Relaxed surfaces of Zr4PtGa (P4/mcc)

Miller indices refer to the conventional cell with roughly a = 6.7 Å, c = 5.5 Å. A slab's termination, or an adsorbate's site, needn't be the most stable one. Unless it was free, the lattice is the bulk crystal's, which may come from another functional.

A (210) slab (8 Ga, 8 Pt and 32 Zr atoms, net moment 6.5 μB), relaxed in r2SCAN with the first 18 atoms held:
48
Lattice="5.4576 0 0 0 14.9811 0 0 0 26.5972" pbc="T T F"
Zr 0 3.078 11.582
Zr 0 14.495 11.986
Zr 0 9.475 12.149
Pt 1.364 11.985 12.068
Pt 4.093 11.985 12.068
Zr 0 5.911 12.554
Zr 2.729 7.564 13.105
Zr 2.729 4.033 13.492
Ga 1.364 1.498 13.566
Ga 4.093 1.498 13.566
Zr 2.729 13.944 13.639
Zr 2.729 10.413 14.027
Zr 0 12.067 14.578
Zr 0 8.503 14.982
Zr 0 3.482 15.146
Pt 1.364 5.992 15.064
Pt 4.093 5.992 15.064
Zr 0 14.899 15.55
Ga 1.302 13.563 7.594
Ga 4.156 13.563 7.594
Zr 2.729 1.043 7.784
Zr 2.729 11.028 7.773
Zr 2.729 7.496 8.175
Zr 0 9.002 8.625
Pt 1.36 3.08 9.029
Pt 4.098 3.08 9.029
Zr 0 5.574 8.99
Zr 0 0.598 9.253
Zr 0 11.815 9.542
Zr 2.729 13.565 10.112
Zr 2.729 10.008 10.426
Zr 2.729 4.921 10.612
Ga 1.37 7.472 10.589
Ga 4.087 7.472 10.589
Zr 2.729 1.487 11.043
Zr 2.729 1.524 16.071
Ga 1.393 10.49 16.511
Ga 4.065 10.49 16.511
Zr 2.729 13.063 16.481
Zr 2.729 7.983 16.76
Zr 2.729 4.344 16.875
Zr 0 6.166 17.423
Zr 0 2.261 17.829
Zr 0 12.485 17.966
Pt 1.415 14.945 18.056
Pt 4.043 14.945 18.056
Zr 0 9.065 18.431
Zr 2.729 10.937 18.891

A (102) slab (10 Ga, 10 Pt and 40 Zr atoms, net moment 2.6 μB), relaxed in r2SCAN with the first 24 atoms held:
60
Lattice="6.6997 0 0 0 14.4683 0 0 0 27.2332" pbc="T T F"
Ga 3.35 6.705 11.291
Ga 3.35 13.939 11.291
Zr 2.282 2.116 11.687
Zr 4.418 9.35 11.687
Zr 5.65 0.975 12.152
Zr 1.05 8.209 12.152
Pt 0 3.603 12.554
Pt 0 10.837 12.554
Zr 5.65 6.23 12.957
Zr 1.05 13.465 12.957
Zr 2.282 5.089 13.422
Zr 4.418 12.323 13.422
Ga 3.35 0.5 13.818
Ga 3.35 7.734 13.818
Zr 4.418 3.145 14.214
Zr 2.282 10.38 14.214
Zr 1.05 2.004 14.679
Zr 5.65 9.238 14.679
Pt 0 4.632 15.082
Pt 0 11.866 15.082
Zr 5.65 0.026 15.485
Zr 1.05 7.26 15.485
Zr 4.418 6.119 15.949
Zr 2.282 13.353 15.949
Pt 0.075 1.668 7.546
Pt 6.625 8.903 7.546
Zr 5.612 4.072 8.148
Zr 1.088 11.306 8.148
Zr 2.293 3.015 8.597
Zr 4.407 10.249 8.597
Ga 3.31 5.681 8.691
Ga 3.389 12.915 8.691
Zr 4.518 1.042 9.185
Zr 2.182 8.276 9.185
Zr 1.146 0.032 9.542
Zr 5.554 7.266 9.542
Pt 0.014 2.589 10.091
Pt 6.686 9.823 10.091
Zr 1.018 5.286 10.466
Zr 5.681 12.52 10.466
Zr 4.373 4.045 10.877
Zr 2.327 11.28 10.877
Ga 3.349 1.525 16.308
Ga 3.351 8.76 16.308
Zr 2.314 4.165 16.729
Zr 4.386 11.399 16.729
Zr 5.672 2.942 17.154
Zr 1.028 10.176 17.154
Pt 6.671 5.633 17.708
Pt 0.029 12.867 17.708
Zr 1.095 0.971 17.931
Zr 5.604 8.205 17.931
Zr 2.252 7.082 18.308
Zr 4.448 14.317 18.308
Ga 3.396 2.449 18.892
Zr 4.306 5.144 18.94
Ga 3.303 9.683 18.892
Zr 2.394 12.378 18.94
Zr 1.107 4.01 19.396
Zr 5.593 11.244 19.396
